Relaxed surfaces of LuNbO4 (C2/m)

Miller indices refer to the conventional cell with roughly a = 13.3 Å, b = 4.0 Å, c = 7.1 Å, beta = 107.5°. A slab's termination, or an adsorbate's site, needn't be the most stable one. Unless it was free, the lattice is the bulk crystal's, which may come from another functional.

A (110) slab (6 Lu, 6 Nb and 24 O atoms), relaxed in r2SCAN:
36
Lattice="6.9441 0 0 -1.9248 6.7911 0 0 0 25.6497" pbc="T T F"
O 1.091 4.906 7.63
O 3.421 2.649 8.1
Lu 3.172 4.95 8.245
O 5.3 0.367 8.28
O 5.259 4.344 8.639
Nb 5.113 2.094 8.89
O 0.033 2.574 9.187
Nb 0.1 4.844 9.17
O -0.055 6.635 9.53
Lu 2.036 1.967 9.698
O 2.069 4.378 9.952
O 4.303 1.891 10.529
O -0.225 4.478 11.341
O 2.052 2.191 11.875
Lu 1.978 4.574 12.095
O 2.131 6.683 12.415
O 3.995 3.971 12.56
Nb 3.919 1.684 12.666
Nb -1.161 4.466 12.984
O 5.707 2.18 13.089
O -1.298 6.259 13.234
Lu 0.781 1.576 13.555
O 0.707 3.959 13.775
O 2.984 1.672 14.309
O 5.4 4.259 15.121
O 0.69 1.772 15.698
Lu 0.723 4.183 15.952
O 0.888 6.307 16.119
Nb 2.659 1.307 16.479
O 2.725 3.576 16.463
Nb 4.59 4.056 16.76
O 4.444 1.806 17.011
Lu 6.531 1.2 17.405
O 4.403 5.783 17.37
O -0.662 3.501 17.55
O 1.667 1.244 18.02

A (001) slab (4 Lu, 4 Nb and 16 O atoms), relaxed in r2SCAN:
24
Lattice="3.9623 0 0 -1.9811 6.6555 0 0 0 26.9835" pbc="T T F"
O 0 0.182 7.588
O 0 3.957 7.702
O 1.981 2.307 7.984
Lu 1.981 4.705 8.109
Nb 0 1.924 8.211
O 0 1.785 10.004
O 1.981 4.844 10.23
Nb 1.981 4.772 12.044
Lu 0 2.03 12.104
O 0 4.391 12.167
O 1.981 2.724 12.537
O 1.981 6.57 12.596
O 0 1.924 14.446
O 1.981 4.733 14.387
O 1.981 0.256 14.816
Lu 1.981 2.618 14.88
Nb 1.981 6.531 14.939
O 1.981 6.459 16.754
O 1.981 2.862 16.979
Nb 1.981 2.723 18.772
Lu 1.981 6.598 18.875
O 0 2.34 18.999
O 1.981 0.691 19.282
O 1.981 4.465 19.396

A (40-1) slab (8 Lu, 8 Nb and 32 O atoms), relaxed in r2SCAN:
48
Lattice="3.9623 0 0 1.9811 13.7886 0 0 0 27.1942" pbc="T T F"
O 3.962 2.634 7.654
O 1.981 4.672 7.726
Nb 3.962 4.738 8.137
O 1.981 9.417 8.152
O 3.962 6.587 8.282
O 1.981 13.611 8.578
Lu 3.962 8.666 8.708
Lu 1.981 11.477 8.879
Nb 3.962 1.576 9.12
O 3.962 10.99 9.379
O 1.981 1.583 9.6
O 3.962 4.117 9.847
O 3.962 8.73 10.874
O 1.981 10.989 11.057
O 3.962 1.709 11.284
Nb 3.962 11.002 11.472
Lu 1.981 1.128 11.862
O 3.962 12.765 11.857
Lu 3.962 3.963 11.977
O 3.962 6.094 12.197
O 1.981 3.359 12.529
Nb 3.962 7.86 12.561
O 1.981 7.912 12.942
O 3.962 10.1 13.109
O 1.981 1.141 14.085
O 3.962 3.329 14.252
Nb 1.981 3.381 14.634
O 3.962 7.882 14.665
O 1.981 5.147 14.997
Lu 1.981 7.278 15.217
Lu 3.962 10.113 15.332
O 3.962 12.265 15.337
Nb 1.981 0.239 15.722
O 1.981 9.532 15.91
O 3.962 0.253 16.138
O 1.981 2.511 16.32
O 1.981 7.124 17.347
O 3.962 9.658 17.594
O 1.981 0.251 17.815
Nb 1.981 9.665 18.074
Lu 1.981 13.553 18.315
Lu 1.981 2.575 18.486
O 1.981 11.419 18.617
O 1.981 4.654 18.912
O 3.962 1.824 19.042
Nb 1.981 6.503 19.057
O 3.962 6.57 19.469
O 1.981 8.607 19.54

A (60-1) slab (10 Lu, 10 Nb and 40 O atoms), relaxed in r2SCAN:
60
Lattice="3.9623 0 0 1.9811 20.3104 0 0 0 28.2288" pbc="T T F"
O 3.962 2.692 8.11
O 1.981 20.068 8.684
O 1.981 16.038 9.239
Nb 3.962 1.506 9.342
O 1.981 11.356 9.649
Lu 1.981 18.176 9.583
O 3.962 13.324 9.837
O 1.981 1.448 9.907
O 3.962 9.361 9.857
Lu 3.962 15.412 9.903
Nb 3.962 11.479 10.025
O 3.962 17.839 10.239
O 3.962 2.466 11.324
O 3.962 6.769 11.266
Nb 3.962 8.598 11.495
Lu 3.962 4.718 11.735
O 3.962 11.14 11.819
O 1.981 8.679 11.943
O 1.981 18.196 11.858
Lu 1.981 1.893 12.044
O 3.962 15.812 12.04
O 1.981 4.211 12.276
Nb 3.962 18.282 12.252
O 3.962 20.07 12.46
O 3.962 9.042 13.605
O 3.962 13.503 13.823
Nb 3.962 15.3 13.832
O 3.962 4.505 13.946
Lu 3.962 11.344 13.976
O 3.962 17.566 13.991
O 1.981 2.331 14.237
Lu 1.981 8.554 14.253
O 1.981 15.392 14.283
Nb 1.981 4.597 14.397
O 1.981 6.394 14.406
O 1.981 10.855 14.623
O 3.962 20.137 15.768
Nb 1.981 1.615 15.976
O 3.962 15.686 15.953
O 1.981 4.085 16.189
Lu 3.962 18.004 16.185
O 3.962 11.218 16.286
O 3.962 1.701 16.37
O 1.981 8.757 16.41
Lu 1.981 15.179 16.494
Nb 1.981 11.299 16.734
O 1.981 17.431 16.905
O 1.981 13.128 16.962
O 1.981 2.058 17.989
Nb 1.981 8.419 18.203
Lu 1.981 4.485 18.326
O 3.962 18.449 18.322
O 1.981 6.573 18.392
O 1.981 10.537 18.372
Lu 3.962 1.722 18.646
O 3.962 8.541 18.58
Nb 1.981 18.391 18.887
O 3.962 3.859 18.99
O 1.981 20.14 19.545
O 1.981 17.205 20.119

A (310) slab (8 Lu, 8 Nb and 32 O atoms), relaxed in r2SCAN:
48
Lattice="7.0586 0 0 1.8936 8.7198 0 0 0 27.5702" pbc="T T F"
O 6.463 3.093 7.792
O 4.828 5.267 8.566
O 3.65 2.134 8.906
Nb 6.518 4.54 8.913
O 1.308 4.963 8.862
Lu 5.918 1.542 9.139
O 0.946 0.901 9.386
Lu 3.186 4.229 9.486
Nb 2.598 1.07 10.166
O 4.626 0.197 10.272
O 6.012 3.291 10.335
O 6.447 5.988 10.666
O 2.443 2.543 11.262
O 4.41 8.236 11.343
O 3.471 4.918 11.567
Nb 6.518 7.571 11.674
O 8.294 7.547 12.094
Lu 5.781 4.438 12.166
Lu 3.233 6.895 12.54
O 7.74 3.991 12.818
Nb 2.461 3.759 13.03
O 5.494 6.392 13.047
O 4.598 3.09 13.307
O 4.336 0.131 13.437
O 2.723 5.27 14.133
O 2.46 2.312 14.264
Nb 4.598 1.642 14.541
O 3.459 7.729 14.524
O 6.377 1.41 14.753
Lu 5.719 7.226 15.03
Lu 1.278 0.963 15.404
O 7.717 6.574 15.476
Nb 2.434 6.55 15.897
O 3.587 0.484 16.004
O 4.542 5.885 16.227
O 4.615 2.859 16.308
O 2.506 8.133 16.904
O 1.046 2.111 17.236
O 2.433 5.205 17.298
Nb 4.461 4.332 17.404
Lu 3.873 1.172 18.085
O 6.113 4.501 18.184
Lu 1.141 3.859 18.431
O 5.751 0.438 18.708
Nb 0.541 0.862 18.657
O 3.408 3.267 18.664
O 2.231 0.134 19.004
O 0.596 2.308 19.778

A (30-1) slab (10 Lu, 10 Nb and 40 O atoms), relaxed in r2SCAN:
60
Lattice="3.9623 0 0 0 21.5686 0 0 0 25.9355" pbc="T T F"
O 0 2.64 7.69
O 1.981 4.585 8.134
O 0 21.352 8.309
O 1.981 18.563 8.367
Lu 0 19.278 8.361
Nb 0 4.564 8.531
O 0 6.376 8.934
Nb 0 1.453 9.073
O 1.981 9.185 9.14
O 1.981 1.387 9.527
Lu 0 8.367 9.583
O 1.981 16.082 9.785
O 0 3.617 10.104
Lu 1.981 11.067 10.233
O 0 18.143 10.19
O 1.981 13.197 10.267
Nb 1.981 18.043 10.534
O 0 10.507 10.645
O 1.981 19.868 10.922
Nb 1.981 14.829 11.106
O 0 1.051 11.203
O 0 14.764 11.532
Lu 1.981 0.317 11.623
O 0 8.048 11.737
Lu 0 3.094 12.224
O 1.981 17.159 12.164
O 1.981 10.203 12.298
O 0 5.225 12.6
O 1.981 2.472 12.721
Nb 0 10.173 12.705
Nb 0 6.899 13.231
O 1.981 14.6 13.214
O 0 11.847 13.336
O 1.981 6.869 13.638
Lu 0 13.978 13.712
O 1.981 21.482 13.771
O 0 9.024 14.199
Lu 1.981 16.755 14.313
O 0 2.308 14.403
O 0 16.021 14.732
Nb 1.981 2.243 14.83
O 1.981 18.773 15.013
O 0 6.564 15.291
Nb 1.981 20.598 15.401
O 1.981 3.875 15.669
Lu 1.981 6.005 15.702
O 0 20.498 15.746
O 0 13.455 15.831
O 1.981 0.99 16.15
Lu 0 8.705 16.352
O 1.981 15.685 16.409
O 1.981 7.887 16.795
Nb 0 15.619 16.863
O 0 10.696 17.002
Nb 0 12.508 17.405
O 0 17.289 17.626
Lu 0 19.362 17.574
O 1.981 20.078 17.569
O 1.981 12.487 17.801
O 0 14.432 18.246
